Relaxed point defects in Zr4CN3 (R-3m)

Each is one defect in a periodic cell, named by the atoms that it adds and removes. Nearby atoms may have rearranged, and its site needn't be the most stable one. Unless it was free, the lattice is the bulk crystal's, which may come from another functional.

One interstitial Ni atom (C8N24NiZr32), relaxed in r2SCAN with the lattice free:
65
Lattice="-13.1449 0 0 19.7173 5.6969 0.0056 -39.4346 -9.5054 -10.7223" pbc="T T T"
C -39.432 -9.489 -10.721
Ni -32.86 -5.695 -10.077
Zr -42.749 -7.571 -9.411
Zr -39.432 -7.602 -9.407
Zr -36.115 -7.571 -9.411
Zr -27.89 -4.805 -9.394
Zr -24.685 -4.805 -9.394
Zr -46.004 -7.863 -9.298
Zr -34.728 -4.612 -9.281
Zr -30.991 -4.612 -9.281
N -36.166 -5.702 -7.97
N -32.86 -5.696 -7.979
N -29.553 -5.702 -7.97
N -26.287 -5.732 -7.97
N -27.935 -2.869 -7.978
N -24.639 -2.869 -7.978
N -21.369 -2.835 -7.962
N -18.06 -2.835 -7.962
Zr -26.287 -3.815 -6.654
Zr -19.715 -3.834 -6.652
Zr -18.066 -0.971 -6.688
Zr -8.219 -0.971 -6.688
Zr -14.766 -0.948 -6.655
Zr -11.519 -0.948 -6.655
Zr -29.527 -3.776 -6.636
Zr -23.047 -3.776 -6.636
N -31.197 -4.735 -5.381
N -21.377 -4.735 -5.381
N -19.715 -1.894 -5.354
N -16.455 -1.885 -5.36
N -13.142 -1.911 -5.374
N -9.83 -1.885 -5.36
N -8.203 0.908 -5.347
N -4.937 0.908 -5.347
Zr -24.613 -2.856 -4.1
Zr -14.816 -2.856 -4.1
Zr -13.142 0.016 -4.089
Zr -21.349 -2.865 -4.035
Zr -18.08 -2.865 -4.035
Zr -9.882 -0.014 -4.041
Zr -6.57 0.014 -4.023
Zr -3.258 -0.014 -4.041
N -14.804 -0.943 -2.754
N -11.48 -0.943 -2.754
N -6.57 1.879 -2.777
N -18.074 -0.95 -2.749
N -8.211 -0.95 -2.749
N -3.301 1.9 -2.732
N 0.003 1.875 -2.727
N 3.306 1.9 -2.732
Zr 6.575 3.785 -1.65
Zr -8.22 0.935 -1.332
Zr -4.919 0.935 -1.332
Zr -1.634 0.969 -1.328
Zr 1.639 0.969 -1.328
Zr 0.003 3.785 -1.342
Zr 3.272 3.792 -1.327
Zr 9.878 3.792 -1.327
C -9.821 0.019 -0.015
C -6.57 -0.03 -0.036
C -3.319 0.019 -0.015
C -1.652 2.836 -0.002
C 1.657 2.836 -0.002
C 4.93 2.848 -0.012
C 8.22 2.848 -0.012
